Relaxed structures from a DFT study of these cases:
- the reaction HfCp(NMe2)3 → Hf(C5H5)(NMe2)2* + NMe2* (HfCp(NMe2)3 = (cyclopentadienyl)tris(dimethylamido)hafnium) on bare Ru(0001)
- the reaction HfCp(NMe2)3 → C11H22HfN3* + H* (by C-H scission; HfCp(NMe2)3 = (cyclopentadienyl)tris(dimethylamido)hafnium) on bare Ru(0001)
- (cyclopentadienyl)tris(dimethylamido)hafnium adsorbed on bare Ru(0001)

They can include metastable forms and reference structures, such as a clean host or a free molecule. Learned potentials proposed many of the starting structures, and made any amorphous part.

A slab (C11H23HfN3Ru64), relaxed in r2SCAN+rVV10 with the first 32 atoms held:
102
Lattice="10.788 0 0 -5.394 9.3427 0 0 0 27.5" pbc="T T F"
Ru 0 1.557 6
Ru 2.697 1.557 6
Ru 5.394 1.557 6
Ru 8.091 1.557 6
Ru -1.348 3.893 6
Ru 1.348 3.893 6
Ru 4.045 3.893 6
Ru 6.743 3.893 6
Ru -2.697 6.228 6
Ru 0 6.228 6
Ru 2.697 6.228 6
Ru 5.394 6.228 6
Ru -4.045 8.564 6
Ru -1.348 8.564 6
Ru 1.348 8.564 6
Ru 4.045 8.564 6
Ru 1.348 0.779 8.126
Ru 4.045 0.779 8.126
Ru 6.743 0.779 8.126
Ru 9.44 0.779 8.126
Ru 0 3.114 8.126
Ru 2.697 3.114 8.126
Ru 5.394 3.114 8.126
Ru 8.091 3.114 8.126
Ru -1.348 5.45 8.126
Ru 1.348 5.45 8.126
Ru 4.045 5.45 8.126
Ru 6.743 5.45 8.126
Ru -2.697 7.786 8.126
Ru 0 7.786 8.126
Ru 2.697 7.786 8.126
Ru 5.394 7.786 8.126
Ru 4.032 3.878 10.246
Ru 6.742 3.895 10.248
Ru -0.009 6.239 10.248
Ru 2.697 6.232 10.241
Ru 5.397 6.234 10.247
Ru -4.048 8.585 10.241
Ru 1.344 8.565 10.236
Ru 4.045 8.564 10.241
Ru 0.02 1.57 10.265
Ru 2.685 1.563 10.284
Ru 5.385 1.56 10.257
Ru 8.086 1.557 10.253
Ru -1.344 3.892 10.252
Ru 1.348 3.876 10.256
Ru -2.692 6.222 10.251
Ru -1.355 8.575 10.268
Ru 4.056 0.785 12.327
Ru 6.731 0.77 12.298
Ru 9.408 0.788 12.287
Ru -0.024 3.101 12.309
Ru 5.423 3.102 12.286
Ru 8.084 3.121 12.301
Ru -1.363 5.446 12.291
Ru 6.769 5.418 12.269
Ru 1.331 5.484 12.289
Ru 4.075 5.469 12.272
Ru -2.673 7.773 12.287
Ru -0.004 7.813 12.29
Ru 2.679 7.817 12.277
Ru 5.372 7.783 12.255
Ru 1.299 0.735 12.536
Ru 2.706 3.193 12.491
H 1.821 5.83 14.2
H 4.056 5.607 14.307
H 6.237 7.349 14.292
N 2.746 3.92 14.548
N 1 0.109 14.628
H 0.684 4.453 14.566
H -2.875 7.941 14.559
H 9.818 0.936 14.71
H 4.864 4.063 14.756
C 1.662 4.866 14.785
H 4.492 8.523 14.796
H -0.669 9.038 14.813
H -0.554 2.798 14.939
C 3.958 4.644 14.897
C -3.93 8.086 14.851
C 10.395 0.101 15.113
H 5.488 2.205 15.122
Hf 2.317 1.824 15.201
C 4.376 0.359 15.596
C 4.777 1.702 15.762
H 1.658 5.231 15.823
H 3.914 5.014 15.934
H -4.028 7.79 15.906
C -0.433 2.979 16.015
H 10.366 0.16 16.209
H -0.654 4.044 16.175
H -1.216 2.405 16.533
N 0.901 2.643 16.492
C 3.485 0.041 16.645
H -2.362 8.425 16.829
C 4.125 2.217 16.908
H 4.224 3.217 17.302
C 3.334 1.18 17.455
C 1.008 3.158 17.845
H 0.647 4.196 17.89
H 2.031 3.161 18.212
H 2.715 1.234 18.335
H 0.391 2.584 18.553

A slab (C11H23HfN3Ru64), relaxed in r2SCAN+rVV10 with the first 32 atoms held:
102
Lattice="10.788 0 0 -5.394 9.3427 0 0 0 27.5" pbc="T T F"
Ru 0 1.557 6
Ru 2.697 1.557 6
Ru 5.394 1.557 6
Ru 8.091 1.557 6
Ru -1.348 3.893 6
Ru 1.348 3.893 6
Ru 4.045 3.893 6
Ru 6.743 3.893 6
Ru -2.697 6.228 6
Ru 0 6.228 6
Ru 2.697 6.228 6
Ru 5.394 6.228 6
Ru -4.045 8.564 6
Ru -1.348 8.564 6
Ru 1.348 8.564 6
Ru 4.045 8.564 6
Ru 1.348 0.779 8.126
Ru 4.045 0.779 8.126
Ru 6.743 0.779 8.126
Ru 9.44 0.779 8.126
Ru 0 3.114 8.126
Ru 2.697 3.114 8.126
Ru 5.394 3.114 8.126
Ru 8.091 3.114 8.126
Ru -1.348 5.45 8.126
Ru 1.348 5.45 8.126
Ru 4.045 5.45 8.126
Ru 6.743 5.45 8.126
Ru -2.697 7.786 8.126
Ru 0 7.786 8.126
Ru 2.697 7.786 8.126
Ru 5.394 7.786 8.126
Ru 2.695 1.557 10.243
Ru 8.09 1.562 10.24
Ru -1.353 3.892 10.241
Ru 6.744 3.892 10.239
Ru -4.047 8.566 10.244
Ru -1.352 8.567 10.243
Ru -0.004 1.559 10.254
Ru 5.392 1.559 10.253
Ru 1.359 3.91 10.256
Ru 4.031 3.911 10.252
Ru -2.699 6.228 10.254
Ru 0.019 6.232 10.255
Ru 2.693 6.23 10.309
Ru 5.373 6.232 10.253
Ru 1.355 8.546 10.253
Ru 4.037 8.548 10.254
Ru 1.366 0.768 12.283
Ru 4.018 0.766 12.279
Ru 6.731 0.792 12.279
Ru 9.449 0.796 12.281
Ru -0.011 3.099 12.282
Ru 2.689 3.083 12.277
Ru 5.396 3.102 12.279
Ru 8.091 3.116 12.283
Ru -1.368 5.454 12.281
Ru 6.758 5.455 12.28
Ru -2.701 7.812 12.282
Ru -0.033 7.802 12.276
Ru 5.42 7.806 12.279
Ru 1.281 5.413 12.485
Ru 4.107 5.418 12.462
Ru 2.698 7.862 12.47
H 6.869 0.782 14.355
H 5.457 3.225 14.357
H -0.071 3.25 14.441
H -1.276 5.342 14.409
H 6.657 5.301 14.432
H 9.267 0.776 14.466
N 4.536 5.14 14.596
N 0.84 5.17 14.629
N 2.665 8.366 14.607
H 3.704 3.184 14.731
H 0.555 8.635 14.738
H 5.818 6.824 14.824
H -0.443 6.861 14.837
H 1.658 3.215 14.87
C 4.629 3.724 14.933
H 4.763 8.629 14.859
C 1.488 9.162 14.937
C 0.732 3.766 15.026
C 5.803 5.749 15
C -0.433 5.784 15
Hf 2.697 6.229 14.998
C 3.823 9.154 15.029
H 6.892 0.158 15.982
H 4.917 3.566 15.981
H -0.69 5.565 16.045
H 9.14 0.095 16.089
H 0.418 3.677 16.075
H 6.028 5.547 16.056
C 3.719 5.497 17.348
C 3.807 6.903 17.3
H 4.715 7.486 17.29
H 1.988 4.122 17.434
H 4.552 4.817 17.388
C 2.364 5.13 17.368
C 1.596 6.325 17.377
C 2.488 7.409 17.352
H 2.214 8.448 17.403
H 0.524 6.4 17.456

A slab (C11H23HfN3Ru64), relaxed in r2SCAN+rVV10 with the first 32 atoms held:
102
Lattice="10.788 0 0 -5.394 9.3427 0 0 0 27.5" pbc="T T F"
Ru 0 1.557 6
Ru 2.697 1.557 6
Ru 5.394 1.557 6
Ru 8.091 1.557 6
Ru -1.348 3.893 6
Ru 1.348 3.893 6
Ru 4.045 3.893 6
Ru 6.743 3.893 6
Ru -2.697 6.228 6
Ru 0 6.228 6
Ru 2.697 6.228 6
Ru 5.394 6.228 6
Ru -4.045 8.564 6
Ru -1.348 8.564 6
Ru 1.348 8.564 6
Ru 4.045 8.564 6
Ru 1.348 0.779 8.126
Ru 4.045 0.779 8.126
Ru 6.743 0.779 8.126
Ru 9.44 0.779 8.126
Ru 0 3.114 8.126
Ru 2.697 3.114 8.126
Ru 5.394 3.114 8.126
Ru 8.091 3.114 8.126
Ru -1.348 5.45 8.126
Ru 1.348 5.45 8.126
Ru 4.045 5.45 8.126
Ru 6.743 5.45 8.126
Ru -2.697 7.786 8.126
Ru 0 7.786 8.126
Ru 2.697 7.786 8.126
Ru 5.394 7.786 8.126
Ru 0.004 1.561 10.247
Ru 2.69 1.561 10.245
Ru 5.393 1.562 10.25
Ru 8.088 1.561 10.244
Ru 1.347 3.889 10.246
Ru 4.038 3.891 10.237
Ru 6.749 3.898 10.244
Ru 5.4 6.235 10.244
Ru 4.045 8.563 10.244
Ru -1.35 3.89 10.261
Ru -2.696 6.232 10.263
Ru -0.002 6.23 10.263
Ru 2.698 6.228 10.25
Ru -4.051 8.569 10.262
Ru -1.351 8.565 10.263
Ru 1.351 8.568 10.26
Ru 4.032 0.741 12.286
Ru 1.326 0.764 12.3
Ru 6.756 0.762 12.295
Ru 9.431 0.779 12.309
Ru -0.03 3.106 12.3
Ru 5.398 3.096 12.32
Ru 8.123 3.104 12.298
Ru -1.357 5.444 12.308
Ru 1.307 5.463 12.287
Ru 4.03 5.472 12.326
Ru 6.784 5.479 12.302
Ru -2.708 7.787 12.308
Ru 0.004 7.792 12.304
Ru 2.686 7.811 12.296
Ru 5.397 7.824 12.298
Ru 2.682 3.109 12.43
C 4.964 3.058 14.446
C 5.101 4.516 14.351
C 3.769 5.124 14.449
C 3.512 2.753 14.497
C 2.787 4.015 14.494
H 6.017 5.04 14.619
H 5.732 2.399 14.83
H 3.126 1.817 14.885
H 1.779 4.149 14.86
H 3.567 6.104 14.869
H 5.083 6.849 16.234
H 6.83 6.622 16.381
H 5.633 0.56 16.651
Hf 4.194 3.946 16.688
H 6.543 2.076 16.797
H 1.37 2.965 16.849
H 0.503 4.509 16.859
C 5.873 6.522 16.914
C 5.805 1.438 17.292
C 1.238 3.899 17.405
N 5.656 5.163 17.383
N 4.576 2.164 17.569
N 2.498 4.596 17.58
H 3.384 0.436 17.844
H 7.696 4.819 17.839
H 1.62 6.507 17.815
H 5.89 7.229 17.756
H 6.265 1.083 18.225
C 6.704 4.775 18.312
C 2.319 5.827 18.324
C 3.669 1.361 18.366
H 0.791 3.637 18.376
H 3.273 6.342 18.445
H 2.762 1.92 18.598
H 6.538 3.763 18.68
H 6.726 5.45 19.179
H 4.136 1.068 19.317
H 1.911 5.63 19.326

A slab (C11H23HfN3Ru64), relaxed in r2SCAN+rVV10 with the first 32 atoms held:
102
Lattice="10.788 0 0 -5.394 9.3427 0 0 0 27.5" pbc="T T F"
Ru 0 1.557 6
Ru 2.697 1.557 6
Ru 5.394 1.557 6
Ru 8.091 1.557 6
Ru -1.348 3.893 6
Ru 1.348 3.893 6
Ru 4.045 3.893 6
Ru 6.743 3.893 6
Ru -2.697 6.228 6
Ru 0 6.228 6
Ru 2.697 6.228 6
Ru 5.394 6.228 6
Ru -4.045 8.564 6
Ru -1.348 8.564 6
Ru 1.348 8.564 6
Ru 4.045 8.564 6
Ru 1.348 0.779 8.126
Ru 4.045 0.779 8.126
Ru 6.743 0.779 8.126
Ru 9.44 0.779 8.126
Ru 0 3.114 8.126
Ru 2.697 3.114 8.126
Ru 5.394 3.114 8.126
Ru 8.091 3.114 8.126
Ru -1.348 5.45 8.126
Ru 1.348 5.45 8.126
Ru 4.045 5.45 8.126
Ru 6.743 5.45 8.126
Ru -2.697 7.786 8.126
Ru 0 7.786 8.126
Ru 2.697 7.786 8.126
Ru 5.394 7.786 8.126
Ru -1.35 3.894 10.243
Ru 6.742 3.896 10.242
Ru -2.7 6.228 10.243
Ru 2.695 6.234 10.24
Ru 1.351 8.563 10.241
Ru 4.04 8.563 10.24
Ru 0.017 1.561 10.255
Ru 2.695 1.558 10.309
Ru 5.372 1.56 10.255
Ru 8.089 1.557 10.255
Ru 1.354 3.876 10.253
Ru 4.036 3.875 10.253
Ru -0.001 6.23 10.255
Ru 5.391 6.231 10.252
Ru -4.035 8.582 10.253
Ru -1.362 8.583 10.256
Ru 6.758 0.781 12.282
Ru 9.417 0.783 12.28
Ru -0.034 3.131 12.281
Ru 5.422 3.131 12.277
Ru 8.09 3.14 12.283
Ru -1.373 5.44 12.282
Ru 6.765 5.435 12.279
Ru 1.333 5.466 12.28
Ru 4.053 5.462 12.279
Ru -2.696 7.754 12.276
Ru 0.004 7.773 12.281
Ru 2.692 7.79 12.283
Ru 5.387 7.775 12.279
Ru 1.279 0.748 12.467
Ru 4.107 0.745 12.48
Ru 2.691 3.191 12.463
H 6.659 0.666 14.432
H 1.503 5.453 14.431
H 3.906 5.461 14.352
H 0.059 7.916 14.412
H 5.334 7.895 14.352
H 9.528 0.625 14.466
N 0.862 0.465 14.606
N 4.542 0.492 14.628
N 2.713 3.702 14.598
H 4.822 3.97 14.742
H -3.701 7.849 14.73
H 0.613 3.958 14.822
H -0.422 2.144 14.86
H 5.823 2.182 14.855
C 3.889 4.499 14.934
H -1.669 7.876 14.852
C -4.626 8.389 14.932
C -0.402 1.068 15.029
C 5.811 1.105 15.016
Hf 2.694 1.566 14.999
C 1.549 4.489 14.999
C -0.742 8.427 15.005
H 3.873 4.838 15.979
H 5.867 8.225 15.978
H -0.417 8.32 16.05
H 6.05 0.884 16.067
H 10.18 0.857 16.088
H 1.607 4.785 16.056
C 1.558 2.187 17.296
H 0.602 2.688 17.283
C 2.823 2.809 17.344
H 1.007 0.038 17.404
C 3.156 0.555 17.38
C 1.773 0.792 17.354
C 3.812 1.815 17.369
H 4.874 1.988 17.436
H 2.999 3.87 17.381
H -1.77 8.93 17.46

A slab (C11H23HfN3Ru64), relaxed in r2SCAN+rVV10 with the first 32 atoms held:
102
Lattice="10.788 0 0 -5.394 9.3427 0 0 0 27.5" pbc="T T F"
Ru 0 1.557 6
Ru 2.697 1.557 6
Ru 5.394 1.557 6
Ru 8.091 1.557 6
Ru -1.348 3.893 6
Ru 1.348 3.893 6
Ru 4.045 3.893 6
Ru 6.743 3.893 6
Ru -2.697 6.228 6
Ru 0 6.228 6
Ru 2.697 6.228 6
Ru 5.394 6.228 6
Ru -4.045 8.564 6
Ru -1.348 8.564 6
Ru 1.348 8.564 6
Ru 4.045 8.564 6
Ru 1.348 0.779 8.126
Ru 4.045 0.779 8.126
Ru 6.743 0.779 8.126
Ru 9.44 0.779 8.126
Ru 0 3.114 8.126
Ru 2.697 3.114 8.126
Ru 5.394 3.114 8.126
Ru 8.091 3.114 8.126
Ru -1.348 5.45 8.126
Ru 1.348 5.45 8.126
Ru 4.045 5.45 8.126
Ru 6.743 5.45 8.126
Ru -2.697 7.786 8.126
Ru 0 7.786 8.126
Ru 2.697 7.786 8.126
Ru 5.394 7.786 8.126
Ru 2.695 1.551 10.233
Ru 1.34 3.899 10.233
Ru 4.053 3.9 10.24
Ru -0.002 6.225 10.25
Ru -1.355 8.569 10.25
Ru 1.344 8.564 10.25
Ru -0.003 1.557 10.252
Ru 5.386 1.555 10.255
Ru 8.092 1.556 10.257
Ru -1.354 3.896 10.256
Ru 6.741 3.886 10.258
Ru -2.695 6.232 10.256
Ru 2.689 6.227 10.254
Ru 5.384 6.234 10.259
Ru -4.048 8.562 10.257
Ru 4.043 8.569 10.255
Ru 4.076 0.764 12.295
Ru 6.728 0.779 12.305
Ru 9.405 0.763 12.294
Ru 2.701 3.121 12.301
Ru 5.407 3.113 12.295
Ru 8.053 3.125 12.296
Ru 6.735 5.45 12.303
Ru -1.378 5.478 12.297
Ru 1.349 5.489 12.297
Ru 4.046 5.466 12.296
Ru -2.691 7.753 12.296
Ru -0.008 7.785 12.305
Ru 2.687 7.78 12.302
Ru 5.381 7.753 12.296
Ru 1.331 0.741 12.407
Ru -0.04 3.129 12.399
C 2.07 1.384 14.417
C 2.249 2.855 14.416
C 0.888 3.443 14.418
C 0.642 1.072 14.468
C -0.094 2.363 14.463
H 2.846 0.704 14.752
H 0.678 4.45 14.767
H 0.233 0.16 14.89
H -1.097 2.474 14.852
H 3.105 3.34 14.877
H 2.123 5.131 16.351
H 3.864 4.945 16.601
H -2.757 8.247 16.635
Hf 1.257 2.279 16.7
H 3.553 0.416 16.801
H 9.243 1.291 16.766
H 8.373 2.835 16.771
C 2.88 4.824 17.08
C 9.087 2.214 17.335
C -2.579 9.114 17.29
N 2.663 3.463 17.539
N 1.593 0.498 17.59
N -0.45 2.906 17.581
H 5.77 8.126 17.848
H -1.328 4.809 17.868
H 2.83 5.535 17.916
H 4.666 3.154 18.152
H -2.11 8.743 18.212
H 8.601 1.93 18.279
C -0.656 4.101 18.375
C -4.71 9.038 18.382
C 3.64 3.091 18.545
H 10.578 0.266 18.634
H 0.295 4.602 18.563
H 3.463 2.073 18.891
H -1.11 3.858 19.346
H -4.237 8.72 19.322
H 3.584 3.762 19.414

A slab (C11H23HfN3Ru64), relaxed in r2SCAN+rVV10 with the first 32 atoms held:
102
Lattice="10.788 0 0 -5.394 9.3427 0 0 0 27.5" pbc="T T F"
Ru 0 1.557 6
Ru 2.697 1.557 6
Ru 5.394 1.557 6
Ru 8.091 1.557 6
Ru -1.348 3.893 6
Ru 1.348 3.893 6
Ru 4.045 3.893 6
Ru 6.743 3.893 6
Ru -2.697 6.228 6
Ru 0 6.228 6
Ru 2.697 6.228 6
Ru 5.394 6.228 6
Ru -4.045 8.564 6
Ru -1.348 8.564 6
Ru 1.348 8.564 6
Ru 4.045 8.564 6
Ru 1.348 0.779 8.126
Ru 4.045 0.779 8.126
Ru 6.743 0.779 8.126
Ru 9.44 0.779 8.126
Ru 0 3.114 8.126
Ru 2.697 3.114 8.126
Ru 5.394 3.114 8.126
Ru 8.091 3.114 8.126
Ru -1.348 5.45 8.126
Ru 1.348 5.45 8.126
Ru 4.045 5.45 8.126
Ru 6.743 5.45 8.126
Ru -2.697 7.786 8.126
Ru 0 7.786 8.126
Ru 2.697 7.786 8.126
Ru 5.394 7.786 8.126
Ru 5.394 1.553 10.243
Ru 8.088 1.557 10.227
Ru 6.749 3.895 10.248
Ru -2.7 6.233 10.249
Ru 5.388 6.228 10.241
Ru -4.046 8.563 10.249
Ru 1.343 8.569 10.243
Ru 4.047 8.572 10.248
Ru 0.008 1.566 10.255
Ru 2.691 1.574 10.251
Ru -1.339 3.899 10.255
Ru 1.352 3.897 10.319
Ru 4.02 3.903 10.256
Ru 0.009 6.219 10.251
Ru 2.692 6.205 10.256
Ru -1.35 8.566 10.261
Ru 1.333 0.743 12.283
Ru 9.431 0.748 12.273
Ru 4.042 0.765 12.287
Ru 6.767 0.797 12.28
Ru 5.42 3.121 12.283
Ru 8.056 3.128 12.273
Ru -1.391 5.461 12.284
Ru 4.063 5.464 12.286
Ru 6.757 5.465 12.286
Ru -2.726 7.773 12.282
Ru -0.017 7.795 12.286
Ru 2.712 7.811 12.283
Ru 5.412 7.795 12.286
Ru -0.023 3.105 12.388
Ru 2.765 3.08 12.489
Ru 1.35 5.532 12.488
H -1.235 2.406 13.837
H 4.284 0.889 14.338
H 5.429 2.923 14.271
H 0.214 7.938 14.343
H 2.547 7.913 14.271
N 3.308 2.772 14.625
N 1.356 6.15 14.625
C -0.586 2.775 14.699
H 2.536 0.794 14.759
H 4.599 4.463 14.753
H 3.467 6.423 14.752
H -0.742 6.471 14.757
C 3.448 1.355 14.937
C 4.605 3.385 14.896
C 0.199 6.979 14.938
C 2.536 6.967 14.896
Hf 1.54 4.003 15.03
H 0.553 0.929 15.178
H -1.602 4.686 15.2
C 0.194 1.893 15.507
C -0.95 3.885 15.519
H 4.954 3.168 15.913
H 2.523 7.378 15.913
H 3.776 1.196 15.976
H 0.224 7.339 15.979
C 0.354 2.482 16.766
C -0.355 3.715 16.774
N 2.526 4.572 16.83
H 3.463 2.707 17.183
H 1.376 6.313 17.183
H 0.928 2.082 17.589
H -0.408 4.404 17.605
C 3.233 3.642 17.687
C 2.073 5.648 17.687
H 4.177 4.068 18.063
H 2.913 6.256 18.061
H 2.636 3.383 18.58
H 1.553 5.26 18.581

A slab (C11H23HfN3Ru64), relaxed in r2SCAN+rVV10 with the first 32 atoms held:
102
Lattice="10.788 0 0 -5.394 9.3427 0 0 0 27.5" pbc="T T F"
Ru 0 1.557 6
Ru 2.697 1.557 6
Ru 5.394 1.557 6
Ru 8.091 1.557 6
Ru -1.348 3.893 6
Ru 1.348 3.893 6
Ru 4.045 3.893 6
Ru 6.743 3.893 6
Ru -2.697 6.228 6
Ru 0 6.228 6
Ru 2.697 6.228 6
Ru 5.394 6.228 6
Ru -4.045 8.564 6
Ru -1.348 8.564 6
Ru 1.348 8.564 6
Ru 4.045 8.564 6
Ru 1.348 0.779 8.126
Ru 4.045 0.779 8.126
Ru 6.743 0.779 8.126
Ru 9.44 0.779 8.126
Ru 0 3.114 8.126
Ru 2.697 3.114 8.126
Ru 5.394 3.114 8.126
Ru 8.091 3.114 8.126
Ru -1.348 5.45 8.126
Ru 1.348 5.45 8.126
Ru 4.045 5.45 8.126
Ru 6.743 5.45 8.126
Ru -2.697 7.786 8.126
Ru 0 7.786 8.126
Ru 2.697 7.786 8.126
Ru 5.394 7.786 8.126
Ru 0.001 1.564 10.25
Ru 2.686 1.552 10.249
Ru 5.396 1.557 10.239
Ru 8.088 1.562 10.235
Ru -1.352 3.895 10.233
Ru 4.041 3.912 10.228
Ru 6.745 3.888 10.219
Ru -2.691 6.24 10.249
Ru -1.355 8.568 10.244
Ru 1.368 3.917 10.269
Ru 0.011 6.23 10.256
Ru 2.718 6.225 10.314
Ru 5.356 6.231 10.26
Ru 1.351 8.544 10.251
Ru 4.042 8.544 10.254
Ru -4.051 8.567 10.252
Ru 1.357 0.766 12.285
Ru 4.024 0.753 12.268
Ru 6.718 0.803 12.273
Ru 9.454 0.803 12.275
Ru -0.013 3.115 12.278
Ru 2.669 3.106 12.284
Ru 8.106 3.116 12.264
Ru 5.4 3.169 12.274
Ru -1.375 5.449 12.274
Ru 6.754 5.467 12.267
Ru -2.704 7.823 12.29
Ru -0.042 7.809 12.275
Ru 5.399 7.763 12.308
Ru 1.274 5.432 12.459
Ru 2.684 7.885 12.455
Ru 4.091 5.365 12.764
N 5.068 3.973 14.163
H 9.306 0.902 14.324
H 6.764 5.297 14.313
H 6.867 0.932 14.353
H 3.638 2.436 14.45
H -0.033 3.367 14.519
H -1.253 5.473 14.517
N 0.866 5.288 14.633
N 2.67 8.512 14.556
H 4.777 8.716 14.741
C 6.278 4.445 14.837
H -0.397 6.994 14.822
H 0.573 8.786 14.785
H 1.706 3.358 14.905
H 7.02 3.637 14.922
Hf 2.71 6.386 14.877
C 1.514 9.311 14.937
C 3.861 9.282 14.906
C 4.398 2.984 15.021
C -0.381 5.927 15.047
C 0.776 3.897 15.073
H 5.128 2.24 15.366
H 6.075 4.851 15.83
H 3.916 3.427 15.893
H 6.976 0.3 15.984
H 9.222 0.283 15.951
H 0.5 3.838 16.135
H -0.565 5.773 16.121
H 5.085 7.446 16.853
H 4.751 4.794 16.987
C 3.969 5.527 17.022
C 4.147 6.928 16.991
C 2.889 7.513 17.244
C 2.61 5.251 17.257
H 2.683 8.567 17.32
H 2.177 4.269 17.362
C 1.936 6.486 17.381
H 0.884 6.626 17.579
